Relaxed crystal structures

La2Sb2O7 (Fd-3m), relaxed in r2SCAN:
{"group": "Fd-3m", "origin": 2, "cell": {"a": 10.925}, "sites": [["La", "16c", 0, 0, 0], ["Sb", "16d", 0.5, 0.5, 0.5], ["O", "8a", 0.125, 0.125, 0.125], ["O", "48f", 0.4168, 0.125, 0.125]]}

Ca2Te2O7 (Fd-3m), relaxed in r2SCAN:
{"group": "Fd-3m", "origin": 2, "cell": {"a": 10.628}, "sites": [["Ca", "16c", 0, 0, 0], ["Te", "16d", 0.5, 0.5, 0.5], ["O", "8a", 0.125, 0.125, 0.125], ["O", "48f", 0.4278, 0.125, 0.125]]}

Ac2Nb2O7 (Fd-3m), relaxed in r2SCAN:
{"group": "Fd-3m", "origin": 2, "cell": {"a": 10.88}, "sites": [["Ac", "16c", 0, 0, 0], ["Nb", "16d", 0.5, 0.5, 0.5], ["O", "8a", 0.125, 0.125, 0.125], ["O", "48f", 0.4245, 0.125, 0.125]]}
